Relaxed surfaces of SnAs (Fm-3m)

Miller indices refer to the conventional cell with roughly a = 5.7 Å. A slab's termination, or an adsorbate's site, needn't be the most stable one. Unless it was free, the lattice is the bulk crystal's, which may come from another functional.

A (100) slab (5 As and 5 Sn atoms), relaxed in r2SCAN:
10
Lattice="4.0656 0 0 0 4.0656 0 0 0 25.7792" pbc="T T F"
As 2.033 2.033 7.148
Sn 0 0 7.27
Sn 2.033 2.033 9.941
As 0 0 10.006
Sn 0 0 12.89
As 2.033 2.033 12.89
As 0 0 15.773
Sn 2.033 2.033 15.839
Sn 0 0 18.509
As 2.033 2.033 18.631

A (111) slab (5 As and 5 Sn atoms), relaxed in r2SCAN with the first 4 atoms held:
10
Lattice="4.0656 0 0 -2.0328 3.5209 0 0 0 29.2179" pbc="T T F"
Sn 0 2.347 12.119
As 0 0 13.779
Sn 2.033 1.174 15.439
As 0 2.347 17.099
As 0 0 6.907
Sn 2.033 1.174 8.109
As 2.033 1.174 10.739
Sn 0 0 18.73
As 2.033 1.174 20.63
Sn 0 2.347 22.119

A (210) slab (12 As and 12 Sn atoms), relaxed in r2SCAN:
24
Lattice="5.7496 0 0 -2.8748 6.4283 0 0 0 28.4222" pbc="T T F"
As 2.875 0.046 7.045
Sn 0 0.12 7.284
As 0 2.631 8.406
Sn 2.875 2.393 8.454
Sn 0 5.232 9.463
As 2.875 5.219 9.695
Sn 0 1.349 10.878
As 2.875 1.344 10.989
As 0 3.895 12.294
Sn 2.875 3.853 12.301
As 0 0.024 13.608
Sn 0 6.388 13.654
As 2.875 2.548 14.814
Sn 0 2.612 14.768
As 0 5.104 16.129
Sn 2.875 5.146 16.122
As 0 1.227 17.433
Sn 2.875 1.222 17.544
As 2.875 3.781 18.727
Sn 0 3.768 18.959
Sn 0 0.178 19.968
As 0 6.368 20.016
Sn 2.875 2.451 21.138
As 0 2.525 21.377

A (110) slab (8 As and 8 Sn atoms), relaxed in r2SCAN:
16
Lattice="4.0656 0 0 0 5.7496 0 0 0 28.5095" pbc="T T F"
As 0 2.875 7.006
Sn 0 0 7.314
Sn 2.033 2.875 8.828
As 2.033 0 9.186
As 0 2.875 11.247
Sn 0 0 11.297
Sn 2.033 2.875 13.129
As 2.033 0 13.276
As 0 2.875 15.234
Sn 0 0 15.381
Sn 2.033 2.875 17.213
As 2.033 0 17.263
As 0 2.875 19.324
Sn 0 0 19.682
Sn 2.033 2.875 21.195
As 2.033 0 21.504
